Relaxed crystal structures

Na2MnGe2Se6 (I4/mcm), relaxed in r2SCAN+rVV10:
{"group": "I4/mcm", "cell": {"a": 7.745, "c": 18.977}, "sites": [["Na", "8f", 0, 0, 0.1117], ["Mn", "4b", 0, 0.5, 0.25], ["Ge", "8g", 0, 0.5, 0.0848], ["Se", "8h", 0.164, 0.664, 0], ["Se", "16l", 0.1712, 0.6712, 0.3411]]}

Na2MnGeO4 (Pc), relaxed in r2SCAN+rVV10:
{"group": "Pn", "cell": {"a": 7.093, "b": 5.729, "c": 5.364, "beta": 90.14}, "sites": [["Na", "2a", 0.75, 0.3227, 0.015], ["Na", "2a", 0.4947, 0.8294, 1.0123], ["Mn", "2a", 0.2421, 0.3205, 0.0221], ["Ge", "2a", -0.0033, 0.8194, 0.0284], ["O", "2a", 0.2007, 0.6639, 0.9392], ["O", "2a", 0.7909, 0.7001, 0.8959], ["O", "2a", 0.0166, 0.115, 0.941], ["O", "2a", 0.4762, 0.1992, 0.8547]]}

Li2MnGeO4 (Pmn21), relaxed in r2SCAN+rVV10:
{"group": "Pmn2_1", "cell": {"a": 6.435, "b": 5.407, "c": 5.032}, "sites": [["Li", "4b", 0.2497, 0.3305, 0.99], ["Mn", "2a", 0.5, 0.8205, 0.9879], ["Ge", "2a", 0, 0.8232, 0.9963], ["O", "4b", 0.2233, 0.6718, 0.8771], ["O", "2a", 0, 0.136, 0.8945], ["O", "2a", 0.5, 0.1798, 0.8466]]}

Cs2MnGeF6 (Amm2), relaxed in r2SCAN+rVV10:
{"group": "Amm2", "cell": {"a": 8.582, "b": 6.458, "c": 6.267}, "sites": [["Cs", "4c", 0.2442, 0, 0], ["Mn", "2a", 0, 0, 0.4974], ["Ge", "2b", 0.5, 0, 0.5242], ["F", "4c", 0.238, 0, 0.4899], ["F", "4d", 0, 0.2478, 0.7459], ["F", "4e", 0.5, 0.1974, 0.3129]]}

Mn3Ge2O5(OH)4 (P31m), relaxed in r2SCAN+rVV10:
{"group": "P31m", "cell": {"a": 5.576, "c": 7.436}, "sites": [["Mn", "3c", 0.3303, 0, 0.478], ["Ge", "2b", "1/3", "2/3", 0.0811], ["O", "2b", "1/3", "2/3", 0.3119], ["O", "3c", 0.5422, 0, -0.0148], ["O", "3c", 0.6645, 0, 0.6122], ["O", "1a", 0, 0, 0.3159], ["H", "3c", 0.6504, 0, 0.7421], ["H", "1a", 0, 0, 0.1863]]}

LiMnGeF7 (Pnn2), relaxed in r2SCAN+rVV10:
{"group": "Pnn2", "cell": {"a": 4.903, "b": 4.558, "c": 19.863}, "sites": [["Li", "2b", 0, 0.5, 0.8571], ["Li", "2b", 0, 0.5, 0.5845], ["Mn", "2a", 0, 0, 0.2743], ["Mn", "2b", 0, 0.5, 0.4231], ["Ge", "2a", 0, 0, 0.7087], ["Ge", "2b", 0, 0.5, 0.0077], ["F", "4c", 0.3521, 0.2602, 0.1493], ["F", "4c", 0.8058, 0.2858, 0.2109], ["F", "4c", 0.3594, 0.2678, 0.2773], ["F", "4c", 0.8245, 0.2304, 0.3539], ["F", "4c", 0.3475, 0.2123, 0.437], ["F", "4c", 0.7951, 0.2483, 0.502], ["F", "4c", 0.3296, 0.2269, 0.5647]]}

LiMnGeF7 (Pnn2), relaxed in r2SCAN+rVV10:
{"group": "Pnn2", "cell": {"a": 4.809, "b": 4.552, "c": 20.767}, "sites": [["Li", "2a", 0, 0, 0.574], ["Li", "2a", 0, 0, 0.133], ["Mn", "2a", 0, 0, 0.2911], ["Mn", "2b", 0, 0.5, 0.4229], ["Ge", "2a", 0, 0, 0.7093], ["Ge", "2b", 0, 0.5, 0.0015], ["F", "4c", 0.3401, 0.2852, 0.1457], ["F", "4c", 0.7984, 0.2493, 0.2076], ["F", "4c", 0.3362, 0.2811, 0.2691], ["F", "4c", 0.8222, 0.2481, 0.3574], ["F", "4c", 0.3491, 0.2311, 0.4422], ["F", "4c", 0.8113, 0.2256, 0.5045], ["F", "4c", 0.3452, 0.2243, 0.5644]]}

LiMnGeF7 (C2), relaxed in r2SCAN+rVV10:
{"group": "C2", "cell": {"a": 4.584, "b": 21.009, "c": 4.995, "beta": 91.8}, "sites": [["Li", "2b", 0, 0.3423, 0.5], ["Li", "2b", 0, 0.0925, 0.5], ["Mn", "2a", 0, 0.2657, 0], ["Mn", "2a", 0, 0.9078, 0], ["Ge", "2b", 0, 0.7059, 0.5], ["Ge", "2b", 0, 0.4807, 0.5], ["F", "4c", 0.2626, 0.1495, 0.3456], ["F", "4c", 0.2844, 0.2068, 0.7948], ["F", "4c", 0.2679, 0.2699, 0.3577], ["F", "4c", 0.2309, 0.3394, 0.8294], ["F", "4c", 0.2155, 0.4159, 0.3515], ["F", "4c", 0.2412, 0.4769, 0.7924], ["F", "4c", 0.2226, 0.5377, 0.3462]]}

LiMnGeF7 (P3), relaxed in r2SCAN+rVV10:
{"group": "P3", "cell": {"a": 4.914, "c": 16.019}, "sites": [["Li", "1b", "1/3", "2/3", 0.1285], ["Li", "1c", "2/3", "1/3", 0.131], ["Li", "1b", "1/3", "2/3", 0.8353], ["Mn", "1c", "2/3", "1/3", 0.4096], ["Mn", "1a", 0, 0, 0.7004], ["Mn", "1c", "2/3", "1/3", 0.8475], ["Ge", "1a", 0, 0, -0.0052], ["Ge", "1a", 0, 0, 0.26], ["Ge", "1b", "1/3", "2/3", 0.5556], ["F", "3d", 0.3078, 0.0049, 0.0572], ["F", "3d", 0.2998, 0.3069, 0.195], ["F", "3d", 0.3086, 0.0203, 0.3245], ["F", "3d", 0.6212, 0.6488, 0.4887], ["F", "3d", 0.6386, 0.9599, 0.6195], ["F", "3d", 0.3242, -0.0145, 0.7809], ["F", "3d", 0.2953, 0.3054, 0.9286]]}

NaMnGeF7 (Pnn2), relaxed in r2SCAN:
{"group": "Pnn2", "cell": {"a": 5.034, "b": 4.65, "c": 21.677}, "sites": [["Na", "2b", 0, 0.5, 0.8571], ["Na", "2b", 0, 0.5, 0.587], ["Mn", "2a", 0, 0, 0.28], ["Mn", "2b", 0, 0.5, 0.4253], ["Ge", "2a", 0, 0, 0.7175], ["Ge", "2b", 0, 0.5, 0.0034], ["F", "4c", 0.3464, 0.279, 0.1623], ["F", "4c", 0.7892, 0.2697, 0.2218], ["F", "4c", 0.3491, 0.2781, 0.2794], ["F", "4c", 0.8647, 0.2442, 0.3558], ["F", "4c", 0.3405, 0.2125, 0.4411], ["F", "4c", 0.7842, 0.2482, 0.4967], ["F", "4c", 0.3369, 0.2118, 0.5581]]}

LiMnGeF7 (P2), relaxed in r2SCAN+rVV10:
{"group": "P2", "cell": {"a": 4.68, "b": 20.748, "c": 4.607, "beta": 89.41}, "sites": [["Li", "1d", 0.5, 0.0795, 0.5], ["Li", "1a", 0, 0.3094, 0], ["Li", "1a", 0, 0.8582, 0], ["Li", "1d", 0.5, 0.9424, 0.5], ["Mn", "1a", 0, 0.1606, 0], ["Mn", "1d", 0.5, 0.2297, 0.5], ["Mn", "1a", 0, 0.4694, 0], ["Mn", "1c", 0.5, 0.6771, 0], ["Ge", "1a", 0, 0.0068, 0], ["Ge", "1d", 0.5, 0.3875, 0.5], ["Ge", "1b", 0, 0.5993, 0.5], ["Ge", "1d", 0.5, 0.8043, 0.5], ["F", "2e", 0.2795, 0.0104, 0.2689], ["F", "2e", 0.8163, 0.0723, 0.1961], ["F", "2e", 0.3119, 0.1533, 0.2973], ["F", "2e", 0.8145, 0.2427, 0.2047], ["F", "2e", 0.3273, 0.325, 0.2955], ["F", "2e", 0.8001, 0.3883, 0.2433], ["F", "2e", 0.3349, 0.4485, 0.284], ["F", "2e", 0.8376, 0.5351, 0.2845], ["F", "2e", 0.3028, 0.5979, 0.2596], ["F", "2e", 0.8406, 0.6587, 0.274], ["F", "2e", 0.3255, 0.7413, 0.29], ["F", "2e", 0.7836, 0.8021, 0.2418], ["F", "2e", 0.3211, 0.8673, 0.3006], ["F", "2e", 0.8146, 0.9462, 0.1982]]}

LiMnGeF7 (P-3), relaxed in r2SCAN+rVV10:
{"group": "P-3", "cell": {"a": 4.908, "c": 31.693}, "sites": [["Li", "2d", "1/3", "2/3", 0.3658], ["Li", "2d", "1/3", "2/3", 0.6348], ["Li", "2d", "1/3", "2/3", 0.5], ["Mn", "2d", "1/3", "2/3", -0.0003], ["Mn", "2c", 0, 0, 0.082], ["Mn", "2d", "1/3", "2/3", 0.2262], ["Ge", "2d", "1/3", "2/3", 0.8461], ["Ge", "2c", 0, 0, 0.2985], ["Ge", "2c", 0, 0, 0.4328], ["F", "6g", 0.3261, -0.0028, 0.0396], ["F", "6g", 0.9622, 0.6345, 0.1208], ["F", "6g", 0.9693, 0.3416, 0.187], ["F", "6g", 0.2944, 0.3013, 0.2653], ["F", "6g", 0.3058, 0.0018, 0.3307], ["F", "6g", 0.304, 0.3043, 0.4004], ["F", "6g", 0.3042, 0.0001, 0.4651]]}

LiMnGeF7 (C2), relaxed in r2SCAN+rVV10:
{"group": "C2", "cell": {"a": 4.756, "b": 20.484, "c": 4.617, "beta": 89.14}, "sites": [["Li", "2b", 0, 0.645, 0.5], ["Li", "2a", 0, 0.3768, 0], ["Mn", "2a", 0, 0.0666, 0], ["Mn", "2a", 0, 0.2201, 0], ["Ge", "2b", 0, 0.4947, 0.5], ["Ge", "2b", 0, 0.799, 0.5], ["F", "4c", 0.3439, 0.9378, 0.267], ["F", "4c", 0.8062, -0.0013, 0.2692], ["F", "4c", 0.3478, 0.0634, 0.29], ["F", "4c", 0.8125, 0.145, 0.2217], ["F", "4c", 0.3391, 0.2299, 0.3007], ["F", "4c", 0.798, 0.2951, 0.2455], ["F", "4c", 0.3247, 0.3541, 0.2774]]}
